Relaxed structures from a DFT study of atomic B adsorbed on Mo(321)

They can include metastable forms and reference structures, such as a clean host or a free molecule. Learned potentials proposed many of the starting structures, and made any amorphous part.

A slab (BMo66), relaxed in rev-vdW-DF2 with the first 30 atoms held:
67
Lattice="9.9571 0 0 -1.9914 11.1768 0 0 0 22.5" pbc="T T F"
Mo 0 0 6
Mo 7.966 1.863 6
Mo 5.974 3.726 6
Mo 3.983 5.588 6
Mo 1.991 7.451 6
Mo 0 9.314 6
Mo 2.987 0.532 6.841
Mo 0.996 2.395 6.841
Mo 8.961 4.258 6.841
Mo 6.97 6.121 6.841
Mo 4.978 7.983 6.841
Mo 2.987 9.846 6.841
Mo 5.974 1.065 7.683
Mo 3.983 2.927 7.683
Mo 1.991 4.79 7.683
Mo 0 6.653 7.683
Mo 7.966 8.516 7.683
Mo 5.974 10.379 7.683
Mo 8.961 1.597 8.525
Mo 6.97 3.46 8.525
Mo 4.978 5.322 8.525
Mo 2.987 7.185 8.525
Mo 0.996 9.048 8.525
Mo -0.996 10.911 8.525
Mo 3.983 0.266 9.366
Mo 1.991 2.129 9.366
Mo 0 3.992 9.366
Mo 7.966 5.854 9.366
Mo 5.974 7.717 9.366
Mo 3.983 9.58 9.366
Mo 6.987 0.795 10.219
Mo 5.001 2.648 10.223
Mo 3.01 4.512 10.224
Mo 1.018 6.374 10.206
Mo -0.99 8.247 10.182
Mo 6.982 10.103 10.222
Mo 0.039 1.311 11.066
Mo 8.005 3.172 11.077
Mo 6.025 5.026 11.074
Mo 4.028 6.896 11.073
Mo 2.033 8.749 11.064
Mo 0.036 10.632 11.063
Mo 3.024 1.826 11.919
Mo 1.035 3.696 11.918
Mo -0.945 5.571 11.908
Mo 6.991 7.434 11.901
Mo 5.017 9.301 11.898
Mo 3.021 11.132 11.931
Mo -0.03 7.997 12.652
Mo 7.973 0.548 12.787
Mo 5.995 2.383 12.777
Mo 4.037 4.231 12.786
Mo 2.072 6.07 12.792
Mo 7.957 9.867 12.757
Mo 0.967 1.067 13.487
Mo 8.926 2.94 13.482
Mo 6.99 4.823 13.503
Mo 4.992 6.672 13.479
Mo 2.924 8.479 13.546
Mo 0.947 10.38 13.533
Mo 3.958 1.549 14.231
Mo 1.954 3.431 14.227
Mo 8.007 7.209 14.229
Mo 5.95 9.031 14.21
Mo 3.944 10.881 14.237
Mo 0.052 5.408 14.274
B 1.105 7.434 14.395

A slab (BMo66), relaxed in rev-vdW-DF2 with the first 30 atoms held:
67
Lattice="9.9571 0 0 -1.9914 11.1768 0 0 0 22.5" pbc="T T F"
Mo 0 0 6
Mo 7.966 1.863 6
Mo 5.974 3.726 6
Mo 3.983 5.588 6
Mo 1.991 7.451 6
Mo 0 9.314 6
Mo 2.987 0.532 6.841
Mo 0.996 2.395 6.841
Mo 8.961 4.258 6.841
Mo 6.97 6.121 6.841
Mo 4.978 7.983 6.841
Mo 2.987 9.846 6.841
Mo 5.974 1.065 7.683
Mo 3.983 2.927 7.683
Mo 1.991 4.79 7.683
Mo 0 6.653 7.683
Mo 7.966 8.516 7.683
Mo 5.974 10.379 7.683
Mo 8.961 1.597 8.525
Mo 6.97 3.46 8.525
Mo 4.978 5.322 8.525
Mo 2.987 7.185 8.525
Mo 0.996 9.048 8.525
Mo -0.996 10.911 8.525
Mo 3.983 0.266 9.366
Mo 1.991 2.129 9.366
Mo 0 3.992 9.366
Mo 7.966 5.854 9.366
Mo 5.974 7.717 9.366
Mo 3.983 9.58 9.366
Mo 6.993 0.794 10.222
Mo 5.005 2.653 10.219
Mo 3.006 4.513 10.212
Mo 1.008 6.37 10.207
Mo -0.976 8.247 10.204
Mo 6.99 10.102 10.22
Mo 4 6.899 11.019
Mo 0.037 1.304 11.071
Mo 7.992 3.18 11.089
Mo 6.014 5.032 11.083
Mo 2.03 8.758 11.064
Mo 0.038 10.626 11.071
Mo 3.031 1.835 11.903
Mo 1.028 3.693 11.902
Mo -0.961 5.572 11.911
Mo 7.023 7.439 11.889
Mo 5.014 9.287 11.907
Mo 3.04 11.157 11.909
Mo 3.998 4.226 12.745
Mo 0.097 7.986 12.728
Mo 7.994 0.493 12.786
Mo 5.999 2.391 12.792
Mo 2.009 6.089 12.75
Mo 7.984 9.832 12.78
Mo 0.957 1.08 13.492
Mo 8.927 2.949 13.481
Mo 4.886 6.659 13.47
Mo 2.976 8.56 13.482
Mo 0.975 10.409 13.491
Mo 6.925 4.865 13.601
Mo 3.968 1.552 14.223
Mo 1.971 3.412 14.206
Mo -0.006 5.312 14.229
Mo 8.104 7.219 14.246
Mo 3.991 10.872 14.24
Mo 5.958 8.937 14.288
B 6.276 6.625 15.057
